Relaxed surfaces of Mn2C (Pnnm)

Miller indices refer to the conventional cell with roughly a = 4.4 Å, b = 4.7 Å, c = 2.8 Å. A slab's termination, or an adsorbate's site, needn't be the most stable one. Unless it was free, the lattice is the bulk crystal's, which may come from another functional.

A (101) slab (8 C and 16 Mn atoms, net moment 39.7 μB), relaxed in RPBE:
24
Lattice="4.7055 0 0 0 5.44 0 0 0 23.0395" pbc="T T F"
Mn 3.123 2.528 7.349
Mn 3.935 5.248 7.349
C 0.105 1.558 7.77
C 2.248 4.278 7.77
Mn 1.57 0.507 8.489
Mn 0.782 3.227 8.489
Mn 3.933 1.424 9.66
Mn 3.125 4.144 9.66
C 2.351 0.406 10.295
C 0.002 3.126 10.295
Mn 1.564 2.096 10.944
Mn 0.789 4.816 10.944
Mn 3.142 0.304 12.096
Mn 3.916 3.024 12.096
C 2.355 1.994 12.744
C 4.704 4.714 12.744
Mn 0.772 0.975 13.38
Mn 1.58 3.695 13.38
Mn 3.135 1.893 14.551
Mn 3.923 4.613 14.551
C 4.6 0.842 15.269
C 2.458 3.562 15.269
Mn 0.771 2.592 15.69
Mn 1.582 5.312 15.69

A (101) slab with O added as an adsorbate (16 C, 32 Mn and 1 O atoms, net moment 78.7 μB), relaxed in RPBE with the first 24 atoms held:
49
Lattice="4.7055 5.44 0 -4.7055 5.44 0 0 0 23.0395" pbc="T T F"
Mn -1.582 2.528 6.099
Mn -0.771 5.248 6.099
Mn 3.935 5.248 6.099
Mn -1.582 7.968 6.099
C 0.105 1.558 6.52
C -2.458 4.278 6.52
C 2.248 4.278 6.52
C 0.105 6.998 6.52
Mn 0.782 3.227 7.239
Mn -3.135 5.947 7.239
Mn 1.57 5.947 7.239
Mn 0.782 8.667 7.239
Mn -0.772 1.424 8.41
Mn -1.58 4.144 8.41
Mn 3.125 4.144 8.41
Mn -0.772 6.864 8.41
C 0.002 3.126 9.045
C -2.355 5.846 9.045
C 2.351 5.846 9.045
C 0.002 8.566 9.045
Mn 1.564 2.096 9.694
Mn -3.916 4.816 9.694
Mn 0.789 4.816 9.694
Mn 1.564 7.536 9.694
Mn -0.781 3.022 10.849
Mn 3.146 5.741 10.837
Mn -1.549 5.753 10.838
Mn -0.796 8.465 10.84
C -0.004 4.724 11.504
C -2.352 7.429 11.495
C 2.354 7.428 11.479
C -0.003 10.146 11.486
Mn -3.138 3.674 12.136
Mn 1.563 3.681 12.127
Mn 0.776 6.426 12.149
Mn -3.884 6.36 12.167
Mn -1.56 1.855 13.265
Mn 3.871 4.605 13.267
Mn -0.833 4.677 13.297
Mn -1.533 7.367 13.299
C -0.083 0.837 13.98
C -2.196 3.514 13.95
C 2.391 3.566 13.99
C -0.068 6.328 14.028
Mn 0.749 2.566 14.456
Mn 1.558 5.287 14.482
Mn -3.322 5.066 14.648
Mn 0.841 8.023 14.55
O 0.504 9.334 15.752

A (101) slab (16 C and 32 Mn atoms, net moment 79.3 μB), relaxed in RPBE with the first 24 atoms held:
48
Lattice="4.7055 5.44 0 -4.7055 5.44 0 0 0 23.0395" pbc="T T F"
Mn -1.582 2.528 6.099
Mn -0.771 5.248 6.099
Mn 3.935 5.248 6.099
Mn -1.582 7.968 6.099
C 0.105 1.558 6.52
C -2.458 4.278 6.52
C 2.248 4.278 6.52
C 0.105 6.998 6.52
Mn 0.782 3.227 7.239
Mn -3.135 5.947 7.239
Mn 1.57 5.947 7.239
Mn 0.782 8.667 7.239
Mn -0.772 1.424 8.41
Mn -1.58 4.144 8.41
Mn 3.125 4.144 8.41
Mn -0.772 6.864 8.41
C 0.002 3.126 9.045
C -2.355 5.846 9.045
C 2.351 5.846 9.045
C 0.002 8.566 9.045
Mn 1.564 2.096 9.694
Mn -3.916 4.816 9.694
Mn 0.789 4.816 9.694
Mn 1.564 7.536 9.694
Mn -0.784 3.02 10.848
Mn -1.566 5.741 10.848
Mn 3.14 5.739 10.846
Mn -0.786 8.461 10.848
C 0 4.713 11.492
C -2.354 7.434 11.492
C 2.355 7.432 11.492
C 0.001 10.153 11.492
Mn 0.77 0.974 12.127
Mn -3.122 3.694 12.125
Mn 1.583 3.695 12.126
Mn 0.771 6.415 12.127
Mn -1.573 1.889 13.298
Mn -0.787 4.613 13.296
Mn 3.919 4.607 13.297
Mn -1.573 7.333 13.298
C -0.111 0.836 14.017
C -2.251 3.559 14.014
C 2.452 3.556 14.017
C -0.107 6.279 14.014
Mn 0.762 2.587 14.439
Mn -3.132 5.303 14.436
Mn 1.577 5.303 14.444
Mn 0.77 8.025 14.437
